Relaxed structures: amorphous Al0.6Si0.4O1.03N0.44 on 4H-SiC

The learned potential PET-MAD made the insulator by melting and quenching. DFT then relaxed each cell, the stacks only partly.

A periodic stack with two interfaces, and hydrogen caps where the channel is cut (Al28C120H24N24O56Si139), relaxed in r2SCAN:
391
Lattice="9.2284 5.328 0 -9.2284 5.328 0 0 0 44.916" pbc="T T T"
Si 1.558 2.668 0.011
Si -4.617 7.971 0.013
Si -1.536 2.663 0.107
Si 0.046 5.316 0.13
Si -3.061 5.37 0.145
C 7.678 4.455 0.549
C 0.028 7.127 0.526
C 0.013 1.755 0.571
C 4.59 4.442 0.554
C -4.613 4.454 0.566
C -6.153 7.102 0.636
C 3.114 7.126 0.612
C 1.567 9.749 0.581
C -3.063 1.77 0.657
C 1.541 4.411 0.708
C -1.531 4.454 0.714
C -3.08 7.124 0.69
Si 0.006 1.766 2.494
Si 3.073 1.773 2.515
Si -4.623 4.44 2.503
Si 1.542 4.431 2.55
Si 4.609 4.44 2.482
Si 7.688 4.444 2.471
Si -3.077 7.111 2.543
Si 0.011 7.117 2.473
Si 3.081 7.111 2.493
Si 6.152 7.095 2.528
Si 1.545 9.758 2.474
Si -1.536 4.443 2.567
C -1.538 0.888 3.142
C 1.538 0.888 3.142
C -6.152 3.552 3.142
C -3.076 3.552 3.142
C 0 3.552 3.142
C 3.076 3.552 3.142
C 6.152 3.552 3.142
C -4.614 6.216 3.142
C -1.538 6.216 3.142
C 1.538 6.216 3.142
C 4.614 6.216 3.142
C 0 8.88 3.142
Si -1.538 0.888 5.036
Si 1.538 0.888 5.036
Si -6.152 3.552 5.036
Si -3.076 3.552 5.036
Si 0 3.552 5.036
Si 3.076 3.552 5.036
Si 6.152 3.552 5.036
Si -4.614 6.216 5.036
Si -1.538 6.216 5.036
Si 1.538 6.216 5.036
Si 4.614 6.216 5.036
Si 0 8.88 5.036
C -3.076 1.776 5.666
C 0 1.776 5.666
C 3.076 1.776 5.666
C -7.69 4.44 5.666
C -4.614 4.44 5.666
C -1.538 4.44 5.666
C 1.538 4.44 5.666
C 4.614 4.44 5.666
C 7.69 4.44 5.666
C -3.076 7.104 5.666
C 0 7.104 5.666
C 3.076 7.104 5.666
Si -3.076 1.776 7.554
Si 0 1.776 7.554
Si 3.076 1.776 7.554
Si -7.69 4.44 7.554
Si -4.614 4.44 7.554
Si -1.538 4.44 7.554
Si 1.538 4.44 7.554
Si 4.614 4.44 7.554
Si 7.69 4.44 7.554
Si -3.076 7.104 7.554
Si 0 7.104 7.554
Si 3.076 7.104 7.554
C 0 0 8.178
C -4.614 2.664 8.178
C -1.538 2.664 8.178
C 1.538 2.664 8.178
C 4.614 2.664 8.178
C -6.152 5.328 8.178
C -3.076 5.328 8.178
C 0 5.328 8.178
C 3.076 5.328 8.178
C 6.152 5.328 8.178
C -1.538 7.992 8.178
C 1.538 7.992 8.178
Si 0 0 10.071
Si -4.614 2.664 10.071
Si -1.538 2.664 10.071
Si 1.538 2.664 10.071
Si 4.614 2.664 10.071
Si -6.152 5.328 10.071
Si -3.076 5.328 10.071
Si 0 5.328 10.071
Si 3.076 5.328 10.071
Si 6.152 5.328 10.071
Si -1.538 7.992 10.071
Si 1.538 7.992 10.071
C -3.076 1.776 10.702
C 0 1.776 10.702
C 3.076 1.776 10.702
C -7.69 4.44 10.702
C -4.614 4.44 10.702
C -1.538 4.44 10.702
C 1.538 4.44 10.702
C 4.614 4.44 10.702
C 7.69 4.44 10.702
C -3.076 7.104 10.702
C 0 7.104 10.702
C 3.076 7.104 10.702
H -3.076 1.776 11.772
H 0 1.776 11.772
H 3.076 1.776 11.772
H -7.69 4.44 11.772
H -4.614 4.44 11.772
H -1.538 4.44 11.772
H 1.538 4.44 11.772
H 4.614 4.44 11.772
H 7.69 4.44 11.772
H -3.076 7.104 11.772
H 0 7.104 11.772
H 3.076 7.104 11.772
H -3.076 1.776 15.632
H 0 1.776 15.632
H 3.076 1.776 15.632
H -7.69 4.44 15.632
H -4.614 4.44 15.632
H -1.538 4.44 15.632
H 1.538 4.44 15.632
H 4.614 4.44 15.632
H 7.69 4.44 15.632
H -3.076 7.104 15.632
H 0 7.104 15.632
H 3.076 7.104 15.632
C -3.076 1.776 16.702
C 0 1.776 16.702
C 3.076 1.776 16.702
C -7.69 4.44 16.702
C -4.614 4.44 16.702
C -1.538 4.44 16.702
C 1.538 4.44 16.702
C 4.614 4.44 16.702
C 7.69 4.44 16.702
C -3.076 7.104 16.702
C 0 7.104 16.702
C 3.076 7.104 16.702
Si 0 0 17.333
Si -4.614 2.664 17.333
Si -1.538 2.664 17.333
Si 1.538 2.664 17.333
Si 4.614 2.664 17.333
Si -6.152 5.328 17.333
Si -3.076 5.328 17.333
Si 0 5.328 17.333
Si 3.076 5.328 17.333
Si 6.152 5.328 17.333
Si -1.538 7.992 17.333
Si 1.538 7.992 17.333
C 0 0 19.227
C -4.614 2.664 19.227
C -1.538 2.664 19.227
C 1.538 2.664 19.227
C 4.614 2.664 19.227
C -6.152 5.328 19.227
C -3.076 5.328 19.227
C 0 5.328 19.227
C 3.076 5.328 19.227
C 6.152 5.328 19.227
C -1.538 7.992 19.227
C 1.538 7.992 19.227
Si -3.076 1.776 19.85
Si 0 1.776 19.85
Si 3.076 1.776 19.85
Si -7.69 4.44 19.85
Si -4.614 4.44 19.85
Si -1.538 4.44 19.85
Si 1.538 4.44 19.85
Si 4.614 4.44 19.85
Si 7.69 4.44 19.85
Si -3.076 7.104 19.85
Si 0 7.104 19.85
Si 3.076 7.104 19.85
C -3.076 1.776 21.738
C 0 1.776 21.738
C 3.076 1.776 21.738
C -7.69 4.44 21.738
C -4.614 4.44 21.738
C -1.538 4.44 21.738
C 1.538 4.44 21.738
C 4.614 4.44 21.738
C 7.69 4.44 21.738
C -3.076 7.104 21.738
C 0 7.104 21.738
C 3.076 7.104 21.738
Si -1.538 0.888 22.369
Si 1.538 0.888 22.369
Si -6.152 3.552 22.369
Si -3.076 3.552 22.369
Si 0 3.552 22.369
Si 3.076 3.552 22.369
Si 6.152 3.552 22.369
Si -4.614 6.216 22.369
Si -1.538 6.216 22.369
Si 1.538 6.216 22.369
Si 4.614 6.216 22.369
Si 0 8.88 22.369
C -1.538 0.888 24.262
C 1.538 0.888 24.262
C -6.152 3.552 24.262
C -3.076 3.552 24.262
C 0 3.552 24.262
C 3.076 3.552 24.262
C 6.152 3.552 24.262
C -4.614 6.216 24.262
C -1.538 6.216 24.262
C 1.538 6.216 24.262
C 4.614 6.216 24.262
C 0 8.88 24.262
Si -3.088 1.787 24.917
Si -0.006 1.776 24.897
Si 3.071 1.778 24.887
Si -4.61 4.428 24.923
Si -1.532 4.432 24.911
Si 1.538 4.433 24.873
Si 4.621 4.438 24.861
Si 7.688 4.444 24.867
Si -3.077 7.104 24.886
Si 0.002 7.097 24.879
Si 3.073 7.115 24.913
Si 1.532 9.763 24.895
C 1.552 4.425 26.741
C 4.629 4.438 26.724
C 7.677 4.454 26.737
C -0.023 1.778 26.802
C 3.058 1.785 26.789
C -4.612 4.43 26.827
C -1.517 4.43 26.802
C -3.083 7.116 26.797
C -0.013 7.088 26.773
C 3.045 7.12 26.839
C 6.113 7.119 26.833
C 1.511 9.764 26.785
Si 4.603 2.69 27.346
Si 3.092 5.304 27.339
Si -1.539 8.018 27.293
Si 1.503 2.676 27.383
Si -6.167 5.319 27.418
Si 0.047 5.306 27.428
Si 6.132 5.328 27.382
Si 9.203 5.336 27.419
Si 1.48 7.999 27.42
Si -1.566 2.661 27.468
Si -3.056 5.328 27.459
Si 4.575 8 27.561
O 3.254 5.239 28.924
O 4.438 2.708 29.02
O 6.164 5.352 29.027
O -1.404 8.072 29.007
O 1.475 2.659 29.095
N 0.263 5.254 29.139
N -6.268 5.371 29.1
N -2.926 5.363 29.131
N -1.561 2.597 29.235
N 8.993 5.239 29.152
N 1.269 8.083 29.253
N 4.447 8.022 29.402
Al 2.96 1.731 29.667
Al 7.517 6.15 29.841
Si -0.143 9.022 29.786
Al -0.078 3.605 30.016
Al -6.292 3.802 29.99
Al -1.95 6.565 30.01
Al 3.805 6.314 30.138
Al -3.076 3.863 30.187
Si 0.899 6.458 30.215
Al 4.867 3.338 30.671
O 2.286 6.391 31.013
O -1.529 4.051 31.229
O 4.689 5.055 31.18
N -0.498 6.599 31.153
N -2.872 7.685 31.303
N 3.488 2.164 31.372
O -4.045 4.78 31.532
N -0.288 9.129 31.52
O 7.128 5.887 31.651
O 0.697 3.381 31.819
N -6.599 3.998 31.8
Al -4.211 6.505 32.04
Si -1.256 7.772 32.109
Si 5.552 5.871 32.316
O 0.78 0.716 32.408
Al 1.965 2.192 32.438
Si 1.126 9.682 32.386
N 5.072 7.424 32.539
Al -4.988 3.71 32.614
Si -0.753 3.812 32.659
Al -0.915 0.852 33.098
N -1.342 2.533 33.526
O 5.548 5.01 33.688
O -0.771 5.074 33.651
O -4.042 6.727 33.687
O -1.249 7.559 33.714
O 0.971 9.235 33.923
Al -3.082 2.645 33.996
O 2.347 2.169 34.093
O -4.099 4.066 34.254
N 7.939 5.141 34.645
Si -0.939 6.287 34.732
Al -3.826 5.72 34.999
Si 6.309 5.236 35.137
Si 0.169 9.847 35.22
O 0.516 6.419 35.434
Si 2.368 1.405 35.475
O 6.022 6.909 35.451
O -8.066 5.698 35.721
O -5.528 5.708 35.699
N -2.207 6.077 35.917
O 2.636 8.062 35.968
O 5.616 4.519 36.39
O 0.157 8.755 36.398
Al -5.793 4.115 36.538
Si 1.201 7.483 36.468
O 2.259 2.482 36.647
O -1.228 3.099 36.922
Al -2.815 2.374 37.005
O -4.004 3.739 37.109
Si -2.011 6.385 37.634
O 1.344 6.819 37.905
Al 5.15 4.919 38.053
O -1.762 7.884 38.13
Si 2.016 2.325 38.239
O -5.967 4.73 38.167
O 6.148 6.444 38.239
Si -0.616 3.75 38.261
O -3.626 6.119 38.346
O 1.062 3.74 38.52
Si -4.42 4.634 38.512
N -1.017 5.351 38.593
O 1.111 1.07 38.656
O 3.493 5.19 38.754
O 3.437 2.374 38.886
Al 1.791 5.591 39.011
O -1.279 2.708 39.382
Al -4.235 7.479 39.546
N 5.618 3.95 39.62
Al 7.288 6.362 39.66
Al -1.74 8.813 39.672
O -3.958 3.875 39.792
N 8.437 5.042 39.855
Si -8.336 5.438 40.017
Al -0.67 5.987 40.436
Al -2.489 3.427 40.51
Al 4.049 4.711 40.462
O 1.537 9.373 40.555
O -1.796 7.356 40.754
N 1.244 5.821 40.854
O -2.759 1.771 41.134
O -4.435 6.752 41.123
O 1.643 1.039 41.192
O 2.988 3.536 41.271
N -1.492 4.625 41.271
N 3.948 6.378 41.301
Al 3.107 1.811 42.096
Si 2.391 6.704 42.097
Al 1.672 4.277 42.275
Al -7.623 4.527 42.301
Si 5.282 6.716 42.268
Al -3.08 7.123 42.304
Si -1.513 4.458 42.871
N 1.868 8.099 42.994
O -6.253 5.507 43.191
O 5.945 5.548 43.213
O 0.188 10.45 43.222
O -4.348 2.627 43.259
O 1.716 2.756 43.271
N 2.523 5.493 43.304
O -4.6 7.713 43.294
O -1.855 7.932 43.275
O -1.633 2.931 43.391
O -0.06 5.019 43.385
O -2.801 5.427 43.367
Si 1.624 7.991 44.731
Si 0.029 10.608 44.809
Si -4.568 2.662 44.908
Si 6.123 5.348 44.862
Si -6.164 5.359 44.859
Si 3.001 5.36 44.901
Si -1.572 8 44.856

A periodic stack with two interfaces, and hydrogen caps where the channel is cut (Al28C120H24N24O56Si139), relaxed in r2SCAN:
391
Lattice="9.2284 5.328 0 -9.2284 5.328 0 0 0 45.0326" pbc="T T T"
Si 6.164 5.311 0.048
Si -1.494 7.996 0.035
Si -4.563 2.65 0.057
Si 1.559 7.978 0.077
Si -9.199 5.321 0.179
C 1.578 4.429 0.516
C -4.558 4.434 0.595
C -1.506 4.424 0.583
C 4.646 4.399 0.638
C -6.101 7.053 0.595
C -3.029 7.084 0.598
C 0.037 7.077 0.631
C 3.11 7.084 0.578
C -3.044 1.774 0.657
C 0.059 1.778 0.672
C -7.653 4.419 0.683
C -1.523 9.763 0.68
Si -3.072 1.779 2.529
Si 0.01 1.782 2.538
Si -7.68 4.439 2.547
Si -4.6 4.444 2.506
Si -1.535 4.439 2.489
Si 1.546 4.439 2.462
Si 4.616 4.428 2.503
Si 7.685 4.436 2.544
Si -6.144 7.093 2.492
Si -3.069 7.1 2.497
Si 0.006 7.094 2.515
Si 3.081 7.094 2.503
C -1.538 0.888 3.142
C 1.538 0.888 3.142
C -6.152 3.552 3.142
C -3.076 3.552 3.142
C 0 3.552 3.142
C 3.076 3.552 3.142
C 6.152 3.552 3.142
C -4.614 6.216 3.142
C -1.538 6.216 3.142
C 1.538 6.216 3.142
C 4.614 6.216 3.142
C 0 8.88 3.142
Si -1.538 0.888 5.036
Si 1.538 0.888 5.036
Si -6.152 3.552 5.036
Si -3.076 3.552 5.036
Si 0 3.552 5.036
Si 3.076 3.552 5.036
Si 6.152 3.552 5.036
Si -4.614 6.216 5.036
Si -1.538 6.216 5.036
Si 1.538 6.216 5.036
Si 4.614 6.216 5.036
Si 0 8.88 5.036
C -3.076 1.776 5.666
C 0 1.776 5.666
C 3.076 1.776 5.666
C -7.69 4.44 5.666
C -4.614 4.44 5.666
C -1.538 4.44 5.666
C 1.538 4.44 5.666
C 4.614 4.44 5.666
C 7.69 4.44 5.666
C -3.076 7.104 5.666
C 0 7.104 5.666
C 3.076 7.104 5.666
Si -3.076 1.776 7.554
Si 0 1.776 7.554
Si 3.076 1.776 7.554
Si -7.69 4.44 7.554
Si -4.614 4.44 7.554
Si -1.538 4.44 7.554
Si 1.538 4.44 7.554
Si 4.614 4.44 7.554
Si 7.69 4.44 7.554
Si -3.076 7.104 7.554
Si 0 7.104 7.554
Si 3.076 7.104 7.554
C 0 0 8.178
C -4.614 2.664 8.178
C -1.538 2.664 8.178
C 1.538 2.664 8.178
C 4.614 2.664 8.178
C -6.152 5.328 8.178
C -3.076 5.328 8.178
C 0 5.328 8.178
C 3.076 5.328 8.178
C 6.152 5.328 8.178
C -1.538 7.992 8.178
C 1.538 7.992 8.178
Si 0 0 10.071
Si -4.614 2.664 10.071
Si -1.538 2.664 10.071
Si 1.538 2.664 10.071
Si 4.614 2.664 10.071
Si -6.152 5.328 10.071
Si -3.076 5.328 10.071
Si 0 5.328 10.071
Si 3.076 5.328 10.071
Si 6.152 5.328 10.071
Si -1.538 7.992 10.071
Si 1.538 7.992 10.071
C -3.076 1.776 10.702
C 0 1.776 10.702
C 3.076 1.776 10.702
C -7.69 4.44 10.702
C -4.614 4.44 10.702
C -1.538 4.44 10.702
C 1.538 4.44 10.702
C 4.614 4.44 10.702
C 7.69 4.44 10.702
C -3.076 7.104 10.702
C 0 7.104 10.702
C 3.076 7.104 10.702
H -3.076 1.776 11.772
H 0 1.776 11.772
H 3.076 1.776 11.772
H -7.69 4.44 11.772
H -4.614 4.44 11.772
H -1.538 4.44 11.772
H 1.538 4.44 11.772
H 4.614 4.44 11.772
H 7.69 4.44 11.772
H -3.076 7.104 11.772
H 0 7.104 11.772
H 3.076 7.104 11.772
H -3.076 1.776 15.632
H 0 1.776 15.632
H 3.076 1.776 15.632
H -7.69 4.44 15.632
H -4.614 4.44 15.632
H -1.538 4.44 15.632
H 1.538 4.44 15.632
H 4.614 4.44 15.632
H 7.69 4.44 15.632
H -3.076 7.104 15.632
H 0 7.104 15.632
H 3.076 7.104 15.632
C -3.076 1.776 16.702
C 0 1.776 16.702
C 3.076 1.776 16.702
C -7.69 4.44 16.702
C -4.614 4.44 16.702
C -1.538 4.44 16.702
C 1.538 4.44 16.702
C 4.614 4.44 16.702
C 7.69 4.44 16.702
C -3.076 7.104 16.702
C 0 7.104 16.702
C 3.076 7.104 16.702
Si 0 0 17.333
Si -4.614 2.664 17.333
Si -1.538 2.664 17.333
Si 1.538 2.664 17.333
Si 4.614 2.664 17.333
Si -6.152 5.328 17.333
Si -3.076 5.328 17.333
Si 0 5.328 17.333
Si 3.076 5.328 17.333
Si 6.152 5.328 17.333
Si -1.538 7.992 17.333
Si 1.538 7.992 17.333
C 0 0 19.227
C -4.614 2.664 19.227
C -1.538 2.664 19.227
C 1.538 2.664 19.227
C 4.614 2.664 19.227
C -6.152 5.328 19.227
C -3.076 5.328 19.227
C 0 5.328 19.227
C 3.076 5.328 19.227
C 6.152 5.328 19.227
C -1.538 7.992 19.227
C 1.538 7.992 19.227
Si -3.076 1.776 19.85
Si 0 1.776 19.85
Si 3.076 1.776 19.85
Si -7.69 4.44 19.85
Si -4.614 4.44 19.85
Si -1.538 4.44 19.85
Si 1.538 4.44 19.85
Si 4.614 4.44 19.85
Si 7.69 4.44 19.85
Si -3.076 7.104 19.85
Si 0 7.104 19.85
Si 3.076 7.104 19.85
C -3.076 1.776 21.738
C 0 1.776 21.738
C 3.076 1.776 21.738
C -7.69 4.44 21.738
C -4.614 4.44 21.738
C -1.538 4.44 21.738
C 1.538 4.44 21.738
C 4.614 4.44 21.738
C 7.69 4.44 21.738
C -3.076 7.104 21.738
C 0 7.104 21.738
C 3.076 7.104 21.738
Si -1.538 0.888 22.369
Si 1.538 0.888 22.369
Si -6.152 3.552 22.369
Si -3.076 3.552 22.369
Si 0 3.552 22.369
Si 3.076 3.552 22.369
Si 6.152 3.552 22.369
Si -4.614 6.216 22.369
Si -1.538 6.216 22.369
Si 1.538 6.216 22.369
Si 4.614 6.216 22.369
Si 0 8.88 22.369
C -1.538 0.888 24.262
C 1.538 0.888 24.262
C -6.152 3.552 24.262
C -3.076 3.552 24.262
C 0 3.552 24.262
C 3.076 3.552 24.262
C 6.152 3.552 24.262
C -4.614 6.216 24.262
C -1.538 6.216 24.262
C 1.538 6.216 24.262
C 4.614 6.216 24.262
C 0 8.88 24.262
Si -3.09 1.788 24.912
Si -0.004 1.771 24.874
Si 3.067 1.782 24.89
Si -7.694 4.444 24.885
Si -4.622 4.428 24.907
Si -1.547 4.449 24.878
Si 1.535 4.441 24.873
Si 7.673 4.442 24.911
Si 4.615 4.457 24.917
Si -3.09 7.099 24.909
Si -0.007 7.108 24.872
Si 3.071 7.102 24.883
C -1.573 4.481 26.748
C -0.04 7.134 26.742
C -3.125 1.831 26.817
C -0.051 1.769 26.751
C 3.026 1.814 26.764
C -4.671 4.415 26.803
C 7.625 4.45 26.843
C -7.723 4.466 26.774
C 1.497 4.456 26.758
C 4.595 4.504 26.844
C -3.145 7.098 26.814
C 3.02 7.103 26.764
Si 9.18 5.328 27.348
Si -0.036 5.37 27.323
Si -1.563 2.714 27.361
Si 1.455 2.682 27.387
Si 4.559 2.705 27.416
Si -3.147 5.299 27.439
Si 3.007 5.35 27.387
Si -6.17 5.369 27.389
Si -1.601 7.971 27.405
Si 1.499 8.012 27.369
Si 6.135 5.428 27.523
Si 4.514 7.97 27.499
O -1.399 2.811 28.965
O 4.381 2.864 29.024
O -3.189 5.154 29.043
O -0.031 5.403 29.009
O -6.122 5.452 28.994
O -1.544 7.838 29.019
O -0.009 10.62 29.046
N 1.317 2.802 29.122
O 2.814 5.357 29.141
N 1.549 7.974 29.082
O 6.226 5.749 29.158
N 4.279 7.639 29.248
Al 2.941 3.451 29.778
Si 2.734 7.045 29.89
Al -0.408 3.852 29.965
Al 0.596 1.334 30.098
Al -0.888 6.645 30.081
Al 0.679 9.238 30.091
Si 5.47 6.815 30.21
Al -6.043 5.884 30.641
Al -3.127 4.606 30.704
O -1.436 5.17 30.959
N -7.753 5.269 31.119
O -0.16 7.953 31.133
N -2.969 2.736 31.165
O 4.585 5.801 31.152
N 2.943 2.351 31.301
N -0.116 2.573 31.395
O -4.389 5.793 31.438
N 2.279 6.976 31.585
O 5.819 3.473 31.928
Al -4.572 7.533 32.124
Si -1.722 2.184 32.226
Si 1.477 2.806 32.31
Al 3.287 5.584 32.337
O 7.165 5.869 32.38
Si 0.849 7.577 32.431
O 1.989 4.357 32.482
Si 6.183 4.669 32.951
Al -7.829 5.255 32.986
O 0.056 6.529 33.342
O 1.006 8.93 33.277
N 1.217 1.713 33.55
O -1.739 2.792 33.722
N 4.597 5.235 33.809
O 4.267 2.477 33.863
O -6.315 5.301 34.013
O -2.116 9.264 34.107
O -4.924 3.073 34.52
Al 2.734 1.718 34.554
Si 4.103 3.818 34.979
Al -0.204 6.35 35.032
Al 4.553 6.784 35.025
Si -5.537 4.418 35.146
Al -1.191 3.289 35.258
O -0.036 4.601 35.33
N 2.667 3.193 35.624
Si -2.297 8.69 35.61
O -4.545 5.592 35.653
O -1.925 7.008 35.679
O 1.039 7.035 35.97
N 5.382 3.794 36.116
O -6.621 4.109 36.325
O -2.482 4.061 36.286
O 6.005 6.877 36.272
Al 1.186 3.787 36.418
N 3.569 6.013 36.353
O -0.211 2.442 36.626
Al -3.143 5.83 36.632
O -1.274 9.491 36.607
Si 2.092 6.495 37.05
Al 5.085 5.333 37.091
Si -3.149 2.897 37.268
O 1.487 5.046 37.647
O -4.599 3.358 37.687
Si -6.217 3.717 37.858
Si -1.527 9.772 38.181
Si -0.509 2.116 38.273
O 6.225 5.261 38.43
N -3.463 6.181 38.385
N 2.225 7.628 38.355
N -2.125 2.675 38.606
N -0.42 0.38 38.757
O -0.868 5.702 38.754
O -6.267 4.962 38.858
O 0.536 3.088 38.975
N -1.717 8.372 39.062
Al 0.579 4.856 39.24
Si -2.061 6.669 39.206
Al -4.73 5.468 39.554
O 4.001 6.165 39.661
Si 2.592 6.943 39.941
Al 5.559 5.644 40.091
Si -2.554 3.255 40.207
O -3.889 4.102 40.309
Si -9.002 5.36 40.308
O 1.407 5.924 40.315
Si -2.027 8.632 40.778
O -2.9 1.763 40.973
O -1.357 4.044 40.966
O 2.816 8.126 41.031
N 5.829 4.207 41.106
O -5.174 6.325 41.063
N -2.215 6.842 41.05
N -0.448 9.385 41.109
N 0.98 1.175 41.175
O 3.008 3.562 41.167
Al 2.598 1.994 41.628
Al -1.424 5.369 42.156
Al -3.831 6.678 42.187
Al 4.263 4.087 42.25
Al 3.165 8.668 42.611
Al 0.095 1.618 42.739
Al 6.231 7.053 42.778
Al 0.043 8.991 42.795
N -1.432 2.434 43.329
O 3.394 5.265 43.321
O -2.952 5.43 43.256
O -0.145 5.399 43.317
N -4.573 7.904 43.271
O 1.579 2.363 43.377
O -4.529 2.626 43.359
O -6.073 4.953 43.367
O 1.551 8.17 43.411
O -9.153 5.292 43.546
O 6.11 5.465 43.465
O -1.3 8.116 43.451
Si 0.018 5.318 44.931
Si 3.165 5.286 44.915
Si -1.475 2.631 45.024
Si 1.617 2.621 45.02
Si -6.117 5.266 44.991
Si -3.016 5.328 44.98
Si -4.567 7.96 44.957
